Relaxed point defects in PbBiNO5 (C2221)

Each is one defect in a periodic cell, named by the atoms that it adds and removes. Nearby atoms may have rearranged, and its site needn't be the most stable one. Unless it was free, the lattice is the bulk crystal's, which may come from another functional.

Bi in place of one O atom (Bi9N8O39Pb8, charge -2, atomic moments summing to 0.7 μB), loosely relaxed in r2SCAN+rVV10:
64
Lattice="2.8058 -7.4029 5.5555 2.8058 -7.4029 -5.5555 11.223 0 0" pbc="T T T"
O 4.101 -7.403 -5.493
O 9.765 -7.445 -5.52
Bi 8.429 -6.325 -4.159
Pb 5.574 -8.751 -4.109
Pb 11.3 -8.705 -4.146
Bi 2.823 -6.212 -4.132
O 7.141 -7.478 -2.787
O 9.828 -7.422 -2.768
O 12.727 -7.341 -2.742
O 4.186 -7.236 -2.723
O 9.514 -3.287 -2.067
O 3.637 -3.175 -2.124
O 6.335 -10.389 -1.931
O 12.411 -10.515 -1.802
O 2.644 -5.031 -1.57
N 2.732 -3.772 -1.485
O 5.697 -12.42 -1.418
Bi 8.497 -8.576 -1.393
Bi 14.088 -8.443 -1.366
N 8.544 -3.773 -1.41
O 11.405 -12.432 -1.305
N 5.551 -11.162 -1.32
Pb 11.225 -6.064 -1.346
Pb 5.692 -6 -1.34
O 8.427 -5.042 -1.313
N 11.482 -11.149 -1.202
O 1.914 -3.136 -0.772
O 7.704 -3.018 -0.847
O 4.618 -10.7 -0.614
O 10.581 -10.538 -0.543
O 9.883 -14.788 0.007
O 15.485 -14.733 0.004
O 9.879 -7.506 -0.03
O 4.205 -7.381 0.048
O 7.077 -7.398 0.027
O 12.714 -7.405 0.026
O 4.339 -4.562 0.36
O 4.786 -2.4 0.54
O 7.527 -11.613 0.722
O 13.203 -11.708 0.813
O 10.413 -4.273 0.828
N 5.111 -3.636 0.844
O 14.026 -9.752 1.339
N 8.433 -11.019 1.375
N 14.062 -11.02 1.418
O 8.481 -9.745 1.364
Pb 11.268 -8.792 1.439
Pb 5.665 -8.737 1.398
Bi 8.474 -6.359 1.405
Bi 2.856 -6.294 1.438
N 11.279 -3.598 1.443
O 11.226 -2.33 1.405
O 9.287 -11.669 2.04
O 14.958 -11.573 2.104
O 12.197 -4.161 2.093
Bi 6.684 -3.852 2.259
O 4.214 -7.432 2.827
O 7.105 -7.437 2.801
O 9.888 -7.444 2.837
O 12.719 -7.424 2.829
Bi 8.442 -8.572 4.185
Bi 14.026 -8.498 4.219
Pb 11.223 -6.058 4.167
Pb 5.623 -6.101 4.256

Bi in place of one Pb atom (Bi9N8O40Pb7, charge +1), relaxed in r2SCAN+rVV10:
64
Lattice="2.8058 -7.4029 5.5555 2.8058 -7.4029 -5.5555 11.223 0 0" pbc="T T T"
Pb 5.611 -8.764 -4.175
Pb 11.221 -8.797 -4.169
Bi 2.789 -6.311 -4.167
Bi 8.432 -6.301 -4.18
O 4.173 -7.404 -2.767
O 7.086 -7.392 -2.781
O 9.794 -7.413 -2.792
O 12.69 -7.442 -2.777
O 6.536 -10.592 -2.056
O 3.526 -3.073 -2.123
O 12.078 -10.561 -2.026
O 9.283 -3.155 -2.022
O 11.199 -12.464 -1.412
O 5.622 -12.447 -1.36
N 11.199 -11.193 -1.387
Bi 8.427 -8.525 -1.424
Bi 14.034 -8.536 -1.406
Pb 11.229 -6.055 -1.41
Pb 5.618 -6.024 -1.438
O 8.431 -5.063 -1.382
O 2.851 -5.037 -1.435
N 2.749 -3.772 -1.416
N 8.412 -3.792 -1.374
N 5.678 -11.179 -1.349
O 10.318 -10.588 -0.721
O 1.875 -3.233 -0.692
O 7.523 -3.192 -0.718
O 4.873 -10.527 -0.63
O 4.201 -7.437 0.038
O 6.992 -7.44 0.026
O 9.728 -7.403 -0.013
O 12.699 -7.409 -0.008
O 6.947 -0.027 -0.007
O 9.844 -0.036 0
O 13.155 -11.573 0.722
O 4.723 -4.217 0.685
O 7.557 -11.712 0.781
O 10.404 -4.302 0.787
O 8.311 -9.74 1.346
N 8.392 -11.008 1.405
N 14.062 -11.006 1.382
O 14.134 -9.735 1.382
Pb 11.223 -8.757 1.384
Bi 5.609 -8.598 1.378
Bi 2.793 -6.289 1.384
Bi 8.431 -6.296 1.382
N 5.588 -3.61 1.367
N 11.259 -3.635 1.425
O 11.231 -2.366 1.369
O 5.601 -2.337 1.366
O 14.9 -11.669 2.044
O 6.44 -4.234 2.049
O 9.307 -11.538 2.086
O 12.142 -4.203 2.12
O 4.229 -7.435 2.729
O 7.022 -7.446 2.72
O 9.754 -7.403 2.781
O 12.716 -7.393 2.782
Bi 8.414 -8.532 4.177
Bi 14.02 -8.531 4.184
Pb 11.222 -6.056 4.181
Pb 5.61 -6.024 4.197
O 4.136 -7.404 5.535
O 7.053 -7.399 5.532

Pb in place of one O atom (Bi8N8O39Pb9, charge +2), loosely relaxed in r2SCAN+rVV10:
64
Lattice="2.8058 -7.4029 5.5555 2.8058 -7.4029 -5.5555 11.223 0 0" pbc="T T T"
Pb 5.601 -8.717 -4.157
Pb 11.293 -8.175 -4.19
Bi 8.341 -6.165 -4.179
Bi 2.918 -6.09 -4.108
O 6.312 -4.419 -3.256
O 7.112 -7.395 -2.769
O 9.789 -7.189 -2.8
O 4.193 -7.336 -2.713
O 12.733 -7.208 -2.748
O 9.322 -3.797 -2.602
O 6.54 -10.47 -2.009
O 3.619 -3.122 -1.909
O 11.278 -12.279 -1.757
O 11.287 -10.084 -1.753
N 8.647 -3.806 -1.568
Bi 8.491 -8.596 -1.542
O 5.698 -12.401 -1.433
N 5.659 -11.134 -1.408
Bi 14.027 -8.488 -1.39
Pb 5.637 -6.201 -1.277
Pb 11.266 -5.993 -1.285
O 2.729 -5.032 -1.344
N 2.697 -3.762 -1.339
N 10.982 -11.186 -1.182
O 8.333 -4.902 -1.008
O 8.281 -2.707 -1.023
O 4.731 -10.56 -0.776
O 1.746 -3.164 -0.773
O 10.358 -11.186 -0.111
O 7.08 -7.785 -0.056
O 9.818 -7.616 -0.056
O 9.844 -14.762 -0.014
O 6.945 -14.699 0.021
O 12.542 -14.606 -0.048
O 15.494 -14.481 0.021
O 12.678 -7.423 0.013
O 4.155 -7.53 0.058
O 13.246 -11.646 0.485
O 7.594 -11.596 0.742
O 4.12 -3.949 0.869
O 10.411 -4.33 1.018
N 14.063 -11.068 1.245
N 5.304 -3.779 1.153
O 14.074 -9.799 1.298
Bi 8.409 -6.74 1.342
O 5.677 -2.54 1.285
Pb 5.549 -9.012 1.432
Pb 11.309 -8.866 1.397
Bi 2.828 -6.383 1.427
Pb 7.961 -3.663 1.356
O 11.134 -2.301 1.439
N 11.311 -3.549 1.495
N 8.393 -11.089 1.573
O 8.475 -9.834 1.674
O 14.864 -11.723 1.962
O 12.334 -4.033 2.014
O 7.046 -7.622 2.802
O 9.796 -7.555 2.79
O 4.165 -7.534 2.84
O 12.671 -7.444 2.809
Pb 11.22 -5.966 4.029
Pb 5.592 -6.13 4.119
Bi 8.429 -8.545 4.248
Bi 13.99 -8.445 4.266

Pb in place of one O atom (Bi8N8O39Pb9, charge -2, atomic moments summing to 1.5 μB), loosely relaxed in r2SCAN+rVV10:
64
Lattice="2.8058 -7.4029 5.5555 2.8058 -7.4029 -5.5555 11.223 0 0" pbc="T T T"
Bi 8.426 -6.255 -4.253
Pb 5.638 -8.739 -4.212
Pb 11.384 -8.489 -4.204
Bi 2.922 -6.151 -4.167
O 7.201 -7.507 -2.93
O 4.209 -7.315 -2.852
O 12.769 -7.27 -2.794
O 9.909 -7.25 -2.793
O 3.6 -3.155 -2.239
O 5.992 -12.095 -1.846
O 9.187 -2.982 -1.802
O 12.299 -10.511 -1.692
O 5.901 -9.909 -1.623
Bi 8.57 -8.565 -1.543
Bi 14.078 -8.534 -1.486
N 2.815 -3.738 -1.451
O 8.512 -5.027 -1.392
N 5.494 -11.07 -1.315
Pb 5.647 -5.992 -1.315
Pb 11.261 -6.048 -1.308
O 2.872 -5.003 -1.349
N 8.373 -3.772 -1.257
O 11.404 -12.503 -1.132
N 11.498 -11.193 -0.885
O 1.966 -3.098 -0.783
O 10.348 -10.612 -0.565
O 7.406 -3.33 -0.569
O 4.58 -11.185 -0.458
O 6.99 -14.645 -0.097
O 9.905 -7.492 -0.053
O 12.71 -7.547 -0.078
O 4.14 -7.439 -0.093
O 15.537 -14.592 -0.011
O 6.995 -7.35 -0.014
O 6.947 -0.056 0.027
O 4.599 -3.074 0.333
O 7.638 -11.569 0.568
O 10.254 -4.184 0.887
O 13.323 -11.845 0.974
O 4.972 -5.188 0.982
Pb 5.635 -8.756 1.248
N 8.447 -10.979 1.337
Pb 11.261 -8.826 1.349
Bi 2.846 -6.268 1.281
N 5.075 -3.862 1.266
O 11.215 -2.26 1.278
O 14.019 -9.824 1.441
O 8.433 -9.715 1.398
Bi 8.43 -6.405 1.35
N 11.188 -3.526 1.412
N 14.124 -11.081 1.568
O 9.258 -11.626 2.043
O 12.093 -4.094 2.077
O 15.034 -11.559 2.292
Pb 7.067 -3.544 2.325
O 7.076 -7.499 2.737
O 4.173 -7.39 2.693
O 9.823 -7.483 2.827
O 12.694 -7.358 2.768
Pb 5.694 -6.089 4.034
Bi 14.037 -8.392 4.126
Pb 11.15 -5.996 4.078
Bi 8.429 -8.594 4.151
O 7.056 -7.402 5.46

Pb in place of one O atom (Bi8N8O39Pb9, charge -4), loosely relaxed in r2SCAN+rVV10:
64
Lattice="2.8058 -7.4029 5.5555 2.8058 -7.4029 -5.5555 11.223 0 0" pbc="T T T"
Pb 5.541 -8.695 -4.212
Bi 2.809 -6.19 -4.181
Bi 8.444 -6.205 -4.18
Pb 11.336 -8.674 -4.141
O 7.161 -7.379 -2.812
O 4.132 -7.316 -2.79
O 12.699 -7.276 -2.778
O 9.877 -7.235 -2.756
O 12.034 -10.403 -1.999
O 3.802 -3.161 -2.037
O 9.456 -3.154 -1.957
O 6.376 -10.319 -1.816
O 11.29 -12.398 -1.402
O 5.609 -12.347 -1.379
N 11.172 -11.121 -1.391
Bi 8.496 -8.475 -1.377
Bi 14.003 -8.518 -1.448
Pb 5.637 -5.989 -1.438
O 2.773 -5.001 -1.379
N 2.852 -3.726 -1.404
N 8.461 -3.735 -1.413
N 5.503 -11.076 -1.289
Pb 11.216 -5.966 -1.345
O 8.447 -5.014 -1.314
O 7.488 -3.058 -0.949
O 1.968 -3.029 -0.806
O 4.506 -10.575 -0.675
O 10.215 -10.582 -0.742
O 4.09 -7.499 -0.061
O 6.917 -14.742 -0.018
O 9.854 -14.667 -0.027
O 12.581 -14.714 0.004
O 15.486 -14.681 -0.042
O 12.637 -7.478 -0.046
O 9.856 -7.382 -0.004
O 7.01 -7.319 0.008
O 4.748 -5.147 0.632
O 7.481 -11.61 0.801
O 13.1 -11.594 0.784
O 10.277 -4.184 0.837
Bi 2.822 -6.287 1.312
O 11.247 -2.274 1.349
N 8.428 -10.993 1.385
N 14.021 -11.002 1.428
O 8.438 -9.716 1.39
Pb 5.629 -8.693 1.362
Pb 11.222 -8.748 1.409
Bi 8.391 -6.234 1.391
N 5.552 -4.43 1.41
N 11.225 -3.556 1.397
Pb 5.644 -2.352 1.384
O 14.041 -9.724 1.467
O 14.92 -11.663 2.034
O 9.365 -11.631 1.956
O 12.148 -4.176 2.012
O 6.434 -5.164 2.082
O 4.172 -7.351 2.754
O 7.106 -7.446 2.78
O 12.654 -7.403 2.788
O 9.859 -7.322 2.773
Bi 8.442 -8.49 4.136
Bi 14.019 -8.456 4.14
Pb 11.217 -5.972 4.133
Pb 5.641 -5.927 4.195

Pb in place of one O atom (Bi8N8O39Pb9, charge +1, atomic moments summing to 0.7 μB), loosely relaxed in r2SCAN+rVV10:
64
Lattice="2.8058 -7.4029 5.5555 2.8058 -7.4029 -5.5555 11.223 0 0" pbc="T T T"
Pb 5.677 -8.782 -4.167
Pb 11.332 -8.24 -4.193
Bi 8.368 -6.197 -4.151
Bi 2.956 -6.126 -4.116
O 6.278 -4.47 -3.335
O 7.11 -7.409 -2.753
O 9.797 -7.246 -2.777
O 12.757 -7.221 -2.757
O 4.217 -7.371 -2.723
O 9.367 -3.796 -2.575
O 3.669 -3.157 -1.958
O 11.325 -12.192 -1.859
O 6.385 -10.331 -1.947
O 11.239 -10.005 -1.7
N 8.624 -3.81 -1.585
O 5.712 -12.361 -1.487
Bi 8.481 -8.623 -1.538
N 5.579 -11.106 -1.378
Bi 14.032 -8.5 -1.399
O 2.762 -5.046 -1.354
N 2.756 -3.776 -1.353
Pb 5.622 -6.182 -1.27
Pb 11.259 -6.02 -1.29
N 10.99 -11.152 -1.21
O 8.201 -2.715 -1.078
O 8.29 -4.91 -1.047
O 1.831 -3.157 -0.767
O 4.627 -10.644 -0.691
O 10.377 -11.258 -0.133
O 9.87 -14.762 0.005
O 6.986 -14.708 0.002
O 12.556 -14.611 -0.041
O 15.537 -14.5 0.002
O 7.082 -7.736 -0.03
O 9.826 -7.608 -0.045
O 4.148 -7.51 0.042
O 12.676 -7.432 -0.013
O 13.255 -11.641 0.514
O 7.551 -11.534 0.692
O 4.262 -4.158 0.848
O 10.396 -4.3 0.927
N 14.075 -11.067 1.274
O 14.082 -9.798 1.337
Pb 7.643 -3.702 1.282
Pb 5.573 -8.956 1.431
Pb 11.323 -8.858 1.389
Bi 8.447 -6.722 1.365
Bi 2.829 -6.314 1.391
N 11.276 -3.545 1.445
O 5.583 -2.426 1.389
O 11.138 -2.286 1.382
N 8.384 -11.085 1.526
N 5.278 -3.807 1.536
O 8.521 -9.841 1.662
O 14.882 -11.726 1.979
O 12.271 -4.036 2.024
O 7.07 -7.615 2.825
O 9.82 -7.569 2.805
O 4.179 -7.452 2.81
O 12.68 -7.429 2.799
Pb 11.231 -5.977 4.03
Pb 5.625 -6.103 4.122
Bi 14.023 -8.422 4.23
Bi 8.441 -8.569 4.293

Pb in place of one O atom (Bi8N8O39Pb9, charge -1, atomic moments summing to 0.6 μB), loosely relaxed in r2SCAN+rVV10:
64
Lattice="2.8058 -7.4029 5.5555 2.8058 -7.4029 -5.5555 11.223 0 0" pbc="T T T"
Bi 8.435 -6.266 -4.253
Pb 5.627 -8.737 -4.208
Pb 11.411 -8.469 -4.226
Bi 2.938 -6.123 -4.177
O 7.182 -7.476 -2.911
O 4.218 -7.293 -2.845
O 9.887 -7.279 -2.784
O 12.775 -7.247 -2.807
O 3.622 -3.153 -2.228
O 5.98 -12.091 -1.842
O 9.135 -2.959 -1.78
O 12.31 -10.492 -1.715
O 5.896 -9.905 -1.623
Bi 8.486 -8.482 -1.465
Bi 14.08 -8.52 -1.487
O 8.526 -5.025 -1.376
N 2.829 -3.731 -1.44
N 5.486 -11.064 -1.314
Pb 5.617 -5.981 -1.323
Pb 11.273 -6.029 -1.335
O 2.879 -4.998 -1.338
O 11.415 -12.48 -1.191
N 8.353 -3.777 -1.231
N 11.504 -11.178 -0.922
O 1.983 -3.086 -0.776
O 10.336 -10.602 -0.657
O 4.571 -11.174 -0.456
O 7.381 -3.367 -0.53
O 6.985 -14.665 -0.087
O 12.694 -7.529 -0.086
O 4.15 -7.442 -0.078
O 7.055 -7.427 -0.075
O 15.544 -14.575 -0.02
O 9.84 -7.452 -0.025
O 6.962 -0.046 0
O 4.608 -3.148 0.359
O 7.658 -11.585 0.545
O 10.248 -4.191 0.908
O 13.315 -11.842 0.979
O 5.052 -5.233 1.074
N 8.461 -10.99 1.316
Pb 5.609 -8.801 1.266
Pb 11.279 -8.815 1.349
Bi 2.861 -6.28 1.295
N 5.086 -3.886 1.329
O 11.209 -2.266 1.29
O 14.008 -9.816 1.429
O 8.449 -9.723 1.362
Bi 8.427 -6.422 1.359
N 11.189 -3.531 1.418
N 14.115 -11.073 1.566
O 9.263 -11.632 2.039
O 12.106 -4.096 2.063
O 15.027 -11.539 2.294
Pb 7.117 -3.539 2.328
O 7.069 -7.527 2.706
O 4.165 -7.422 2.708
O 9.793 -7.443 2.784
O 12.684 -7.374 2.759
Pb 5.672 -6.104 4.038
Bi 8.427 -8.594 4.142
Bi 14.025 -8.417 4.132
Pb 11.169 -5.974 4.065
O 7.07 -7.418 5.456

Pb in place of one O atom (Bi8N8O39Pb9, charge -3, atomic moments summing to 0.9 μB), loosely relaxed in r2SCAN+rVV10:
64
Lattice="2.8058 -7.4029 5.5555 2.8058 -7.4029 -5.5555 11.223 0 0" pbc="T T T"
Pb 5.724 -8.611 -4.197
Pb 11.454 -8.406 -4.16
Bi 3.003 -6.127 -4.092
Bi 8.496 -6.128 -4.147
O 4.299 -7.37 -2.779
O 7.205 -7.307 -2.794
O 9.946 -7.205 -2.751
O 12.859 -7.227 -2.722
O 9.658 -3.449 -2.166
O 12.15 -10.413 -1.98
O 3.689 -3.077 -1.965
O 6.119 -10.008 -1.769
O 5.906 -12.212 -1.718
N 8.574 -3.743 -1.583
Bi 8.586 -8.571 -1.546
Bi 14.068 -8.592 -1.455
N 5.521 -11.055 -1.374
O 2.833 -5.003 -1.4
N 2.77 -3.736 -1.403
O 11.283 -12.356 -1.343
O 8.304 -4.97 -1.348
N 11.389 -11.077 -1.17
Pb 11.29 -6.051 -1.22
Pb 5.661 -6.046 -1.238
O 7.784 -2.831 -1.208
O 1.801 -3.153 -0.86
O 4.514 -10.937 -0.61
O 10.402 -10.465 -0.601
O 12.644 -7.678 -0.057
O 7.01 -14.669 0.002
O 9.965 -14.61 -0.01
O 12.655 -14.641 0.03
O 4.131 -7.549 -0.039
O 9.857 -7.453 0.017
O 15.582 -14.455 0.058
O 7.003 -7.36 0.051
O 7.528 -11.479 0.582
O 13.281 -11.638 0.722
O 10.065 -3.853 0.653
O 3.56 -3.886 1.085
N 11.106 -3.564 1.293
N 14.147 -11.075 1.444
N 8.404 -10.984 1.353
Pb 5.673 -8.772 1.36
Pb 11.202 -8.825 1.434
Bi 2.825 -6.403 1.371
Bi 8.387 -6.283 1.371
O 5.006 -5.531 1.387
N 4.776 -4.182 1.403
O 11.43 -2.338 1.442
O 14.181 -9.813 1.5
O 8.465 -9.723 1.495
Pb 6.783 -3.275 1.699
O 11.827 -4.469 1.797
O 9.201 -11.734 1.982
O 14.969 -11.76 2.108
O 4.132 -7.531 2.823
O 7.08 -7.424 2.795
O 12.619 -7.455 2.901
O 9.792 -7.373 2.855
Pb 5.684 -5.951 3.999
Pb 11.221 -5.922 4.106
Bi 8.494 -8.427 4.248
Bi 14.005 -8.433 4.267

Pb in place of one Bi atom (Bi7N8O40Pb9, charge -1), loosely relaxed in r2SCAN+rVV10:
64
Lattice="2.8058 -7.4029 5.5555 2.8058 -7.4029 -5.5555 11.223 0 0" pbc="T T T"
Pb 5.563 -8.739 -4.18
Pb 11.269 -8.742 -4.167
Bi 8.414 -6.301 -4.172
Pb 2.8 -6.151 -4.182
O 7.088 -7.404 -2.787
O 9.777 -7.39 -2.775
O 4.216 -7.449 -2.742
O 12.638 -7.435 -2.74
O 12.117 -10.624 -2.075
O 9.239 -3.165 -2.053
O 6.444 -10.515 -2.03
O 3.655 -3.172 -2.027
O 5.634 -12.468 -1.487
O 11.208 -12.478 -1.37
N 5.596 -11.202 -1.403
N 11.239 -11.21 -1.393
Bi 8.415 -8.507 -1.404
Bi 14.023 -8.518 -1.433
Pb 5.585 -6.077 -1.415
Pb 11.252 -6.071 -1.408
O 8.413 -5.069 -1.375
N 8.388 -3.8 -1.378
O 2.835 -5.075 -1.333
N 2.804 -3.805 -1.35
O 4.713 -10.654 -0.694
O 10.391 -10.558 -0.729
O 1.922 -3.202 -0.689
O 7.514 -3.196 -0.705
O 9.857 -14.797 -0.004
O 12.554 -14.8 0.002
O 4.142 -7.405 -0.007
O 7.042 -7.419 -0.008
O 9.75 -7.411 0
O 12.665 -7.4 0.006
O 7.64 -11.574 0.639
O 4.76 -4.231 0.742
O 10.345 -4.244 0.745
O 13.156 -11.661 0.766
O 13.984 -9.719 1.329
N 8.469 -10.977 1.367
N 13.993 -10.986 1.422
O 8.465 -9.706 1.408
Pb 5.592 -8.757 1.378
Pb 11.245 -8.752 1.386
Bi 2.811 -6.303 1.377
Bi 8.405 -6.313 1.384
N 5.628 -3.6 1.398
N 11.215 -3.607 1.39
O 5.624 -2.331 1.382
O 11.212 -2.335 1.358
O 9.304 -11.614 2.062
O 6.499 -4.208 2.072
O 12.09 -4.203 2.066
O 14.837 -11.541 2.165
O 4.175 -7.406 2.743
O 7.08 -7.427 2.773
O 9.787 -7.404 2.785
O 12.69 -7.39 2.762
Bi 8.417 -8.51 4.184
Bi 14.028 -8.517 4.181
Pb 5.587 -6.078 4.164
Pb 11.253 -6.071 4.188
O 12.617 -7.467 5.496
O 4.185 -7.442 5.49

N in place of one O atom (Bi8N9O39Pb8, charge +1), loosely relaxed in r2SCAN+rVV10:
64
Lattice="2.8058 -7.4029 5.5555 2.8058 -7.4029 -5.5555 11.223 0 0" pbc="T T T"
Pb 5.541 -8.753 -4.156
Pb 11.115 -8.55 -4.201
Bi 2.733 -6.346 -4.185
Bi 8.311 -6.3 -4.194
O 12.539 -7.525 -2.839
O 4.07 -7.387 -2.776
O 7.012 -7.385 -2.77
O 9.718 -7.445 -2.843
O 9.546 -3.452 -2.189
O 6.411 -10.598 -2.049
O 3.646 -3.166 -1.988
O 12.238 -10.602 -1.802
N 8.524 -3.71 -1.504
O 5.554 -12.489 -1.37
O 11.224 -12.482 -1.36
N 5.545 -11.216 -1.381
Bi 13.994 -8.553 -1.362
Bi 8.331 -8.526 -1.374
Pb 5.556 -6.027 -1.365
Pb 11.157 -6.048 -1.38
N 2.754 -3.783 -1.35
N 11.267 -11.211 -1.297
O 2.751 -5.053 -1.349
O 8.23 -4.919 -1.262
O 7.802 -2.769 -1.077
O 4.667 -10.602 -0.721
O 10.33 -10.594 -0.727
O 1.868 -3.161 -0.705
O 4.114 -7.433 0.014
O 6.992 -7.42 -0.021
O 9.689 -7.406 -0.049
O 12.638 -7.392 -0.013
O 9.714 -0.122 0.01
O 4.199 -0.03 -0.018
O 6.921 -0.026 0.001
O 13.281 -11.827 0.786
O 7.433 -11.675 0.757
O 10.404 -4.452 0.768
O 5.558 -2.468 1.056
O 8.364 -9.785 1.34
O 13.972 -9.802 1.253
O 10.931 -2.405 1.329
N 8.336 -11.057 1.378
N 14.082 -11.064 1.381
Pb 5.572 -8.806 1.38
Pb 11.148 -8.75 1.379
Bi 2.787 -6.301 1.39
Bi 8.331 -6.249 1.372
O 5.919 -4.625 1.423
N 11.144 -3.656 1.403
N 6.362 -3.408 1.381
N 7.599 -3.25 1.683
O 9.21 -11.674 2.039
O 14.993 -11.528 2.113
O 12.094 -4.083 2.108
O 4.135 -7.443 2.765
O 7.009 -7.402 2.756
O 9.725 -7.381 2.752
O 12.67 -7.407 2.761
Bi 13.991 -8.575 4.11
Bi 8.359 -8.529 4.106
Pb 5.552 -6.048 4.111
Pb 11.154 -6.032 4.094
O 4.036 -7.423 5.526
